Relaxed structures from a DFT study of B on Si's site next to O on N's site in Si3N4 (P63/m); on the N site with 3 Si at a mean 1.74 Å

They can include metastable forms, forms that only their symmetry keeps from distorting, and reference structures, such as a clean host or a free molecule. Many lattices were held, and may come from another functional. Learned potentials proposed many of the starting structures, and made any amorphous part.

A supercell with the defect (1 B, 95 N, 1 O and 71 Si atoms, charge -1, net moment 1 μB), relaxed in HSE06:
168
Lattice="0 -13.173 0 11.4082 -6.5865 0 -3.8027 6.5865 11.6245" pbc="T T T"
N 8.629 -15.315 0.711
Si 5.386 -14.696 0.73
Si 10.015 -14.235 0.67
N 5.202 -12.971 0.743
N 1.361 -11.187 0.725
Si -0.225 -10.461 0.721
N 4.821 -8.761 0.728
N 7.602 -8.77 0.737
N -0.022 -8.743 0.713
Si 1.581 -8.095 0.72
Si 9.2 -8.1 0.721
Si 6.222 -7.733 0.725
N 1.414 -6.372 0.725
N 9.013 -6.373 0.726
N 5.173 -4.614 0.731
Si 3.581 -3.917 0.731
N 1.01 -2.215 0.705
N 3.793 -2.198 0.73
Si 2.399 -1.171 0.717
Si 7.371 -10.477 0.788
O 8.88 -11.095 0.977
N 10.384 -17.566 2.176
Si 7.826 -15.831 2.163
N 6.229 -15.143 2.18
N 2.368 -13.386 2.172
N 9.972 -13.344 2.169
Si 5.159 -12.021 2.195
Si 2.189 -11.655 2.175
Si 9.799 -11.628 2.212
N 3.78 -10.98 2.18
N 6.543 -10.983 2.221
Si 4.004 -9.263 2.176
N 2.42 -8.551 2.175
N 10.034 -8.545 2.177
N 6.193 -6.784 2.177
Si 1.368 -5.427 2.175
Si 8.986 -5.423 2.176
Si 6.015 -5.055 2.187
N -0.019 -4.386 2.172
N 2.779 -4.412 2.192
N 7.608 -4.378 2.17
Si 0.206 -2.674 2.167
N 8.624 -15.335 3.623
Si 5.393 -14.7 3.636
Si 10.022 -14.308 3.616
N 5.197 -12.975 3.642
N 1.362 -11.206 3.634
Si -0.218 -10.484 3.63
N -0.005 -8.767 3.621
N 4.814 -8.762 3.626
N 7.603 -8.782 3.63
Si 1.588 -8.096 3.629
Si 9.197 -8.104 3.63
Si 6.221 -7.74 3.624
N 1.407 -6.371 3.636
N 9.022 -6.376 3.628
N 5.182 -4.616 3.643
Si 3.594 -3.918 3.648
N 1.018 -2.183 3.626
N 3.801 -2.199 3.633
Si 2.419 -1.161 3.628
N 8.978 -11.196 3.678
Si 7.389 -10.499 3.657
Si 5.177 -12.025 5.094
Si 2.205 -11.661 5.082
N 3.795 -10.985 5.076
N 6.582 -11.008 5.104
Si 4.005 -9.269 5.077
N 2.424 -8.554 5.081
N -1.397 -6.789 5.084
N 6.199 -6.798 5.073
Si 1.394 -5.427 5.098
Si 8.991 -5.43 5.085
Si -1.583 -5.066 5.107
Si 6.019 -5.068 5.11
N 0.009 -4.39 5.095
N 2.803 -4.418 5.111
N 7.614 -4.39 5.066
Si 0.215 -2.675 5.084
Si 7.823 -2.674 5.079
N -1.37 -1.971 5.079
N 6.236 -1.968 5.085
N 2.39 -0.214 5.084
N -1.017 2.186 5.085
N 8.63 -15.332 6.527
N 5.205 -12.973 6.544
N 1.378 -11.208 6.537
Si -0.204 -10.494 6.539
Si 7.401 -10.508 6.55
N 0.008 -8.778 6.536
N 4.817 -8.786 6.523
N 7.612 -8.796 6.521
Si 1.598 -8.102 6.542
Si 9.201 -8.112 6.535
Si 6.22 -7.762 6.516
Si -1.374 -7.738 6.536
N 9.037 -6.387 6.531
N 1.024 -2.178 6.538
N 3.812 -2.207 6.545
Si 5.401 -1.528 6.545
Si 2.433 -1.166 6.54
N 8.989 -11.21 6.558
N 1.424 -6.376 6.552
N 5.215 -4.63 6.57
Si 3.636 -3.937 6.575
N 6.191 -6.834 7.946
N 7.649 -4.382 7.93
Si 5.183 -12.024 7.997
N 3.803 -10.982 7.991
N 6.59 -11.007 7.998
Si 4.02 -9.263 7.991
N 2.43 -8.557 7.995
N -1.405 -6.797 7.997
Si 1.414 -5.425 8.012
Si -1.577 -5.07 8.006
N 0.018 -4.397 8
N 2.825 -4.424 8.036
Si 0.219 -2.679 7.992
Si 7.826 -2.678 7.982
N -1.37 -1.984 7.985
N 6.246 -1.956 7.992
N 2.396 -0.212 7.992
Si -2.403 1.156 7.987
Si 2.212 1.514 7.994
N -0.998 2.175 7.99
Si 6.074 -5.105 8.079
Si 7.397 -10.49 9.446
N -0.003 -8.78 9.45
N 4.829 -8.763 9.438
N 7.611 -8.781 9.434
Si 1.59 -8.106 9.45
Si 6.232 -7.71 9.436
N 1.019 -2.174 9.448
Si -2.207 -1.523 9.437
Si 5.399 -1.533 9.449
Si 2.433 -1.166 9.447
N -2.354 0.197 9.431
N 5.209 0.202 9.449
N 1.376 1.971 9.448
N -2.791 4.399 9.447
Si -1.397 -7.75 9.45
N 1.421 -6.379 9.462
N -2.422 -4.615 9.451
N 5.244 -4.609 9.488
Si 3.674 -3.947 9.504
N 3.808 -2.206 9.459
Si -0.213 2.675 9.452
B 6.355 -5.26 10.331
N 6.195 -6.715 10.847
N 7.548 -4.453 10.83
Si 5.183 -12.013 10.896
N 3.803 -10.969 10.899
N 6.584 -10.988 10.896
Si 4.02 -9.247 10.891
N 2.423 -8.558 10.902
N -1.421 -6.792 10.901
Si 1.399 -5.43 10.918
Si -1.59 -5.064 10.905
N 0.009 -4.393 10.906
Si 7.774 -2.751 10.88
Si 0.209 -2.674 10.898
N -1.377 -1.974 10.898
N 6.231 -1.96 10.903
N 2.392 -0.202 10.896
Si -2.448 1.156 10.882
Si 2.212 1.526 10.901
N -1.027 2.174 10.902
N 2.82 -4.433 10.952
